Relaxed point defects in MgV2O6 (C2/m)

Each is one defect in a periodic cell, named by the atoms that it adds and removes. Nearby atoms may have rearranged, and its site needn't be the most stable one. Unless it was free, the lattice is the bulk crystal's, which may come from another functional.

Zr in place of one V atom (Mg8O48V15Zr, charge +1), loosely relaxed in r2SCAN:
72
Lattice="1.8758 6.9438 -6.7241 -1.8758 6.9438 6.7241 7.7786 0 7.8252" pbc="T T T"
O 3.533 6.94 -3.96
O 3.676 5.095 -2.441
O 3.655 8.784 -2.443
Zr 4.273 6.943 -1.863
O 1.415 3.605 -1.457
O 1.413 10.291 -1.456
O 2.545 6.936 -0.803
O 3.901 3.476 -0.38
Mg 0.024 3.545 0.002
Mg 0.132 6.944 0.024
Mg 0.023 10.344 0.003
O 3.733 6.941 0.121
Mg 4.781 5.086 0.728
Mg 4.778 8.8 0.727
O 0.879 1.734 0.823
O 0.879 12.15 0.822
O 0.978 5.268 0.896
O 0.978 8.618 0.894
O 5.751 6.944 1.507
O 3.379 1.916 1.907
O 3.378 11.962 1.901
O 3.398 5.042 2.16
O 3.395 8.848 2.159
V 1.784 1.789 2.263
V 1.784 12.094 2.262
V 1.778 5.185 2.389
V 1.775 8.705 2.388
O 8.278 6.943 2.524
O 1.201 3.485 2.798
O 1.192 10.402 2.796
V 6.656 3.443 2.909
O 1.454 6.945 2.909
V 6.686 6.943 2.911
V 6.656 10.443 2.91
O 6.347 5.182 3.436
O 6.349 8.704 3.438
O 1.448 5.192 4.4
O 1.45 8.697 4.402
V 1.136 3.445 4.891
O 6.065 3.436 4.914
V 1.051 6.944 4.895
O 6.331 6.943 4.879
V 1.139 10.443 4.895
O 6.063 10.45 4.916
O -0.567 6.945 5.201
V 5.766 1.696 5.427
V 5.938 5.219 5.436
V 5.937 8.667 5.437
V 5.769 12.191 5.428
O 4.094 1.409 5.704
O 4.1 12.481 5.709
O 4.365 5.32 5.879
O 4.364 8.565 5.881
O 2.028 3.464 6.337
O 1.901 6.944 6.356
O 6.928 5.248 6.807
O 6.929 8.64 6.807
O 6.588 1.762 6.874
O 6.596 12.125 6.873
Mg 2.905 5.222 7.225
Mg 2.905 8.664 7.227
O 3.942 3.487 8.167
O 3.79 6.941 8.228
O 3.943 10.399 8.166
O 6.345 6.943 9.157
O 6.378 3.55 9.27
O 6.377 10.334 9.27
V 4.768 6.943 9.601
O 4.375 5.227 10.175
O 4.372 8.658 10.172
O 4.433 6.944 11.655
Mg 5.883 6.941 14.518

Zr in place of one V atom (Mg8O48V15Zr, charge +3, atomic moments summing to 1.7 μB), loosely relaxed in r2SCAN:
72
Lattice="1.8758 6.9438 -6.7241 -1.8758 6.9438 6.7241 7.7786 0 7.8252" pbc="T T T"
Mg 1.872 6.939 -6.715
O 4.371 6.942 -4.09
O 3.509 5.322 -2.443
O 3.505 8.565 -2.443
Zr 4.667 6.944 -2.123
O 1.459 3.634 -1.35
O 1.462 10.267 -1.342
O 2.136 6.945 -0.582
O 3.304 6.944 -0.157
Mg 4.919 4.951 0.776
Mg 4.92 8.937 0.777
O 0.912 1.627 0.933
O 0.918 12.247 0.928
O 0.858 5.326 0.957
O 0.861 8.561 0.956
O 5.592 6.942 1.421
O 3.432 2.226 1.797
O 3.434 11.655 1.807
O 3.342 5.178 1.988
O 3.343 8.705 1.987
V 1.917 1.819 2.265
V 1.92 12.066 2.265
V 1.749 5.208 2.405
O 8.138 6.94 2.398
V 1.75 8.679 2.405
V 6.565 6.942 2.829
V 6.672 3.434 2.928
O 1.305 3.468 2.855
O 1.303 10.419 2.854
V 6.676 10.449 2.93
O 1.439 6.944 2.961
O 6.216 5.174 3.349
O 6.217 8.709 3.349
O 1.425 5.174 4.424
O 1.421 8.715 4.423
O 6.422 6.942 4.831
V 1.149 3.395 4.882
O 6.113 3.458 4.943
V 1.031 6.944 4.925
O 6.103 10.428 4.94
V 1.148 10.495 4.88
O -0.583 6.943 5.228
V 5.928 5.25 5.407
V 5.927 8.634 5.407
V 5.813 1.731 5.468
V 5.814 12.155 5.466
O 4.112 1.433 5.724
O 4.114 12.459 5.723
O 4.348 5.391 5.784
O 4.348 8.49 5.785
O 2.147 3.382 6.241
O 2.146 10.507 6.24
O 1.877 6.946 6.392
O 6.835 5.267 6.845
O 6.839 8.625 6.841
O 6.64 1.828 6.903
O 6.643 12.056 6.899
Mg 2.941 5.251 7.183
Mg 2.941 8.635 7.181
Mg 7.745 3.558 7.837
Mg 7.746 10.329 7.841
Mg 7.586 6.944 7.924
O 4.071 3.59 8.13
O 4.07 10.298 8.126
O 3.752 6.939 8.266
O 6.272 6.952 9.33
O 6.412 3.515 9.382
O 6.409 10.354 9.382
V 4.684 6.945 9.675
O 4.316 5.222 10.226
O 4.296 8.664 10.221
O 4.423 6.945 11.73

Zr in place of one V atom (Mg8O48V15Zr, atomic moments summing to 0.8 μB), loosely relaxed in r2SCAN:
72
Lattice="1.8758 6.9438 -6.7241 -1.8758 6.9438 6.7241 7.7786 0 7.8252" pbc="T T T"
O 3.356 6.939 -3.977
O 3.552 5.095 -2.399
O 3.571 8.782 -2.396
Zr 2.976 6.943 -1.821
O 1.414 3.521 -1.491
O 1.42 10.362 -1.49
O 1.114 7.039 -1.405
O 3.862 3.448 -0.362
O 3.87 10.438 -0.362
O 3.918 6.957 -0.112
Mg 0.009 3.48 -0.023
Mg 4.856 5.223 0.628
Mg 4.863 8.674 0.622
O 0.995 1.775 0.849
O 0.945 8.615 0.848
O 0.993 12.102 0.845
O 0.958 5.254 0.852
O 5.924 6.946 1.518
O 3.462 1.794 1.973
O 3.411 5.231 2.02
O 3.402 8.634 2.006
O 3.457 12.084 1.973
V 1.858 1.767 2.304
V 1.792 5.22 2.325
V 1.786 8.656 2.322
V 1.853 12.115 2.3
O 8.375 6.944 2.646
O 1.355 3.508 2.797
O 1.349 10.367 2.789
V 6.675 3.465 2.928
O 1.339 6.939 2.862
V 6.673 10.423 2.933
V 6.761 6.946 2.972
O 6.338 5.208 3.468
O 6.335 8.681 3.47
O 1.545 5.219 4.375
O 1.544 8.661 4.373
V 1.156 3.494 4.894
V 1.113 6.939 4.906
V 1.15 10.382 4.894
O 6.333 3.464 4.956
O 6.356 6.945 4.995
O 6.325 10.425 4.961
O -0.492 6.94 5.254
V 5.924 1.737 5.482
V 5.923 5.201 5.472
V 5.912 8.687 5.477
V 5.918 12.153 5.484
O 4.293 8.669 5.749
O 4.324 1.739 5.847
O 4.308 5.216 5.763
O 4.316 12.158 5.849
O 1.973 6.942 6.36
Mg -1.862 6.944 6.723
O 6.805 1.727 6.924
O 6.802 12.165 6.924
O 6.721 5.161 6.957
O 6.683 8.736 6.973
Mg 2.963 8.687 7.249
Mg 2.962 5.197 7.25
Mg 7.782 10.402 7.792
Mg 7.621 6.928 7.87
O 3.924 3.452 8.209
O 3.906 6.941 8.179
O 3.927 10.434 8.203
O 6.396 3.51 9.289
O 6.4 10.379 9.29
O 6.343 6.938 9.367
V 4.729 6.943 9.658
O 4.339 5.207 10.17
O 4.344 8.681 10.166
O 4.417 6.944 11.678

Zr in place of one V atom (Mg8O48V15Zr, charge +2, atomic moments summing to 0.9 μB), loosely relaxed in r2SCAN:
72
Lattice="1.8758 6.9438 -6.7241 -1.8758 6.9438 6.7241 7.7786 0 7.8252" pbc="T T T"
O 3.834 6.943 -3.956
O 3.568 5.145 -2.409
O 3.567 8.741 -2.409
Zr 4.359 6.943 -1.925
O 1.449 3.511 -1.41
O 1.448 10.375 -1.41
O 2.381 6.942 -0.929
Mg 0.01 3.54 0.002
Mg 0.03 6.944 0.015
O 3.369 6.943 0.001
Mg 0.011 10.346 0.003
Mg 4.887 4.957 0.758
Mg 4.888 8.93 0.758
O 0.896 1.688 0.879
O 0.964 5.279 0.875
O 0.964 8.607 0.875
O 0.898 12.195 0.878
O 5.628 6.944 1.455
O 3.405 2.051 1.907
O 3.406 11.83 1.912
O 3.401 5.099 2.066
O 3.401 8.783 2.065
V 1.829 1.823 2.287
V 1.83 12.062 2.288
V 1.787 5.207 2.359
O 8.188 6.942 2.406
V 1.787 8.679 2.358
O 1.247 3.506 2.823
V 6.612 6.943 2.844
O 1.245 10.379 2.822
V 6.686 3.448 2.931
O 1.416 6.943 2.888
V 6.687 10.438 2.933
O 6.269 5.187 3.377
O 6.271 8.699 3.379
O 1.518 5.214 4.402
O 1.521 8.673 4.402
O 6.397 6.943 4.845
V 1.162 3.477 4.9
O 5.952 3.463 4.896
V 1.065 6.944 4.91
V 1.163 10.409 4.9
O 5.941 10.424 4.894
O -0.558 6.947 5.188
V 5.746 1.725 5.442
V 5.919 5.247 5.42
V 5.917 8.639 5.42
V 5.745 12.162 5.441
O 4.055 1.412 5.723
O 4.055 12.482 5.724
O 4.366 5.429 5.893
O 4.364 8.454 5.891
O 2.092 3.473 6.319
O 2.092 10.415 6.319
O 1.871 6.944 6.401
Mg -1.849 6.941 6.713
O 6.919 5.22 6.786
O 6.918 8.671 6.785
O 6.594 1.829 6.862
O 6.597 12.058 6.859
Mg 2.912 5.262 7.242
Mg 2.914 8.623 7.241
O 4.019 3.592 8.167
O 4.018 10.295 8.165
O 3.712 6.939 8.35
O 6.318 6.946 9.142
O 6.414 3.478 9.329
O 6.414 10.403 9.329
V 4.769 6.944 9.664
O 4.501 5.219 10.264
O 4.492 8.668 10.259
O 4.352 6.944 11.698
